Relaxed structures: Ag(111) on LiAlO2(100) (γ-LiAlO2 structure)

The metal film is strained to fit the substrate, and the learned potential PET-MAD placed it. DFT then relaxed the substrate's upper half and the film's two nearest planes, with the rest of the film rigid.

The substrate's slab alone (16 Al, 16 Li and 32 O atoms), relaxed in r2SCAN+rVV10:
64
Lattice="5.1427 6.233 0 -5.1427 6.233 0 0 0 29.0742" pbc="T T F"
O -1.586 4.711 5.5
O 3.556 4.711 5.5
Li -3.371 4.626 5.553
Li 1.772 4.626 5.553
O -1.681 7.628 5.662
O 3.462 7.628 5.662
Al -3.351 7.705 5.856
Al 1.791 7.705 5.856
Li -0.928 3.12 5.992
O -4.282 6.294 5.994
O 0.86 6.294 5.994
Li -0.928 9.353 5.992
Al -0.912 6.111 6.153
Al 4.231 6.111 6.153
O 1.057 2.955 6.252
O 1.057 9.188 6.252
Al 0.855 3.137 8.02
O -1.026 6.112 7.959
O 4.117 6.112 7.959
Al 0.855 9.37 8.02
Li -4.253 6.19 8.099
Li 0.889 6.19 8.099
O -0.87 3.225 8.186
O -0.869 9.458 8.186
O -3.424 4.545 8.563
O 1.718 4.545 8.563
Al -1.671 4.675 8.729
Al 3.472 4.675 8.729
Li -1.613 7.791 8.671
Li 3.53 7.791 8.671
O -3.639 7.921 8.777
O 1.504 7.921 8.777
O -1.52 4.834 10.494
O 3.623 4.834 10.494
Al -3.458 7.85 10.54
Al 1.685 7.85 10.54
Li -3.498 4.664 10.612
Li 1.645 4.664 10.612
O -1.718 7.676 10.676
O 3.424 7.676 10.676
O -4.256 6.386 11.213
O 0.887 6.386 11.213
O 1.051 3.038 11.291
Al -0.938 6.257 11.303
Al 4.205 6.258 11.303
O 1.051 9.271 11.291
Li -0.993 3.142 11.355
Li -0.993 9.375 11.355
Al 0.88 3.12 13.096
O -0.865 6.217 13.07
O 4.278 6.217 13.07
Al -4.228 6.259 13.132
Al 0.915 6.259 13.132
Al 0.88 9.353 13.096
O -0.831 3.128 13.274
O -0.831 9.361 13.274
O -3.554 4.706 13.525
O 1.588 4.706 13.525
O -3.56 7.788 13.625
O 1.583 7.788 13.625
Li -1.697 4.633 13.723
Li 3.446 4.633 13.723
Li -1.688 7.841 13.717
Li 3.454 7.841 13.717

The strained film alone (36 Ag atoms), relaxed in r2SCAN+rVV10:
36
Lattice="5.1427 6.233 0 -5.1427 6.233 0 0 0 29.0742" pbc="T T F"
Ag -1.063 2.248 15.968
Ag 1.794 2.941 15.968
Ag -2.777 4.326 15.968
Ag 0.08 5.019 15.968
Ag 2.937 5.711 15.968
Ag -4.491 6.404 15.968
Ag -1.634 7.096 15.968
Ag 1.223 7.789 15.968
Ag -0.491 9.867 15.968
Ag 0.142 3.333 18.31
Ag 2.999 4.025 18.31
Ag -1.573 5.41 18.31
Ag 1.285 6.103 18.31
Ag 4.142 6.796 18.31
Ag -3.287 7.488 18.31
Ag -0.43 8.181 18.31
Ag 2.427 8.873 18.31
Ag 0.713 10.951 18.31
Ag 0.182 1.639 20.626
Ag -1.532 3.717 20.626
Ag 1.325 4.41 20.626
Ag 4.182 5.102 20.626
Ag -3.247 5.795 20.626
Ag -0.39 6.487 20.626
Ag 2.467 7.18 20.626
Ag -2.104 8.565 20.626
Ag 0.753 9.258 20.626
Ag -1.342 2.101 22.979
Ag 1.515 2.794 22.979
Ag -3.056 4.179 22.979
Ag -0.199 4.871 22.979
Ag 2.658 5.564 22.979
Ag -4.77 6.256 22.979
Ag -1.913 6.949 22.979
Ag 0.944 7.642 22.979
Ag -0.771 9.719 22.979
